Relaxed surfaces of MgCd2Te3 (Imm2)

Miller indices refer to the conventional cell with roughly a = 4.6 Å, b = 13.8 Å, c = 6.5 Å. A slab's termination, or an adsorbate's site, needn't be the most stable one. Unless it was free, the lattice is the bulk crystal's, which may come from another functional.

A (010) slab (4 Cd, 2 Mg and 6 Te atoms), relaxed in r2SCAN:
12
Lattice="4.6229 0 0 0 6.511 0 0 0 25.9141" pbc="T T F"
Te 2.311 1.684 7.014
Cd 0 0.388 7.824
Mg 2.311 3.153 9.365
Te 0 4.725 9.568
Te 2.311 1.554 11.706
Cd 0 6.405 11.883
Cd 2.311 3.15 14.031
Te 0 4.809 14.208
Te 2.311 1.47 16.346
Mg 0 6.408 16.549
Cd 2.311 3.643 18.09
Te 0 4.94 18.9

A (132) slab (10 Cd, 5 Mg and 15 Te atoms), relaxed in r2SCAN with the first 6 atoms held:
30
Lattice="7.9939 0 0 -0.0219 11.3083 0 0 0 23.6602" pbc="T T F"
Cd 0.004 0.018 11.826
Cd 2.668 3.787 11.83
Te 5.343 4.751 11.802
Mg 5.315 7.547 11.84
Te 7.951 8.486 11.829
Te 2.687 0.948 11.858
Te 2.75 0.86 7.023
Te 0.103 8.449 7.009
Te 5.463 4.619 7.061
Cd 3.042 3.504 7.8
Cd 5.715 7.274 7.799
Mg 0.342 11.063 7.775
Cd 3.949 0.045 9.432
Cd 1.273 7.594 9.421
Te 6.646 0.995 9.52
Mg 6.62 3.799 9.453
Te 1.267 4.741 9.552
Te 3.97 8.504 9.587
Te 6.606 0.982 14.106
Te 1.308 4.749 14.138
Te 3.969 8.537 14.08
Mg 3.971 0.031 14.222
Cd 6.599 3.835 14.228
Cd 1.271 7.602 14.231
Mg 3.032 3.528 15.885
Cd 5.695 7.298 15.881
Cd 0.373 11.07 15.86
Te 2.809 0.898 16.584
Te 5.408 4.652 16.645
Te 0.107 8.429 16.661

A (100) slab (10 Cd, 5 Mg and 15 Te atoms), relaxed in r2SCAN:
30
Lattice="6.511 0 0 0 13.8509 0 0 0 23.6258" pbc="T T F"
Te 4.86 2.283 6.981
Te 4.807 6.925 7.034
Te 4.86 11.568 6.981
Mg 6.165 0 7.734
Cd 6.138 4.612 7.765
Cd 6.138 9.239 7.765
Cd 3.424 2.297 9.401
Mg 3.399 6.925 9.428
Cd 3.424 11.554 9.401
Te 1.727 0 9.527
Te 1.786 4.632 9.522
Te 1.786 9.219 9.522
Mg 0.133 0 11.813
Te 4.991 2.276 11.813
Cd 0.11 4.617 11.813
Te 4.933 6.925 11.813
Cd 0.11 9.234 11.813
Te 4.991 11.575 11.813
Te 1.727 0 14.099
Te 1.786 4.632 14.104
Te 1.786 9.219 14.104
Cd 3.424 2.297 14.224
Mg 3.399 6.925 14.198
Cd 3.424 11.554 14.224
Mg 6.165 0 15.891
Cd 6.138 4.612 15.86
Cd 6.138 9.239 15.86
Te 4.86 2.283 16.645
Te 4.807 6.925 16.592
Te 4.86 11.568 16.645

A (130) slab (20 Cd, 10 Mg and 30 Te atoms), relaxed in r2SCAN:
60
Lattice="6.511 0 0 0 19.6007 0 0 0 30.7198" pbc="T T F"
Cd 0.022 9.831 8.642
Cd 0.006 16.337 8.612
Te 4.827 4.997 8.745
Te 1.852 14.456 8.737
Te 1.664 1.507 8.808
Te 1.886 7.974 8.784
Te 4.629 11.651 8.778
Te 4.673 18.213 8.776
Mg 0.028 3.306 9.948
Cd 3.274 3.25 10.309
Cd 6.428 6.636 10.385
Mg 3.248 9.816 10.44
Cd 6.496 13.076 10.437
Cd 3.276 16.319 10.402
Mg 0.054 19.538 10.421
Te 4.971 1.645 12.06
Te 1.572 4.865 12.066
Te 4.84 8.231 12.119
Te 1.611 11.401 12.08
Te 4.909 14.738 12.126
Te 1.591 17.897 12.098
Mg 3.251 6.529 13.65
Cd 3.242 13.059 13.698
Cd 3.239 19.56 13.672
Cd 0.005 3.259 13.831
Cd 6.498 9.823 13.778
Mg 0.021 16.305 13.751
Te 4.821 4.933 15.34
Te 1.634 8.097 15.312
Te 4.941 17.981 15.327
Te 1.686 1.607 15.392
Te 4.889 11.491 15.408
Te 1.565 14.655 15.38
Cd 3.242 9.765 16.942
Cd 3.261 16.329 16.889
Cd 6.495 0.028 17.047
Mg 3.277 3.283 16.969
Cd 6.498 6.529 17.022
Mg 6.506 13.06 17.07
Te 4.846 1.691 18.621
Te 1.653 4.851 18.594
Te 4.867 8.188 18.64
Te 1.584 11.357 18.6
Te 4.828 14.723 18.654
Te 1.716 17.943 18.66
Mg 3.31 0.05 20.299
Cd 0.02 3.269 20.318
Cd 3.24 6.512 20.283
Mg 6.504 9.772 20.28
Cd 3.172 12.952 20.335
Cd 0.019 16.338 20.411
Mg 3.283 16.282 20.772
Te 1.418 1.375 21.944
Te 1.374 7.937 21.942
Te 5.142 11.614 21.936
Te 4.919 18.081 21.912
Te 5.107 5.132 21.983
Te 1.571 14.591 21.975
Cd 3.261 3.251 22.108
Cd 3.278 9.757 22.078
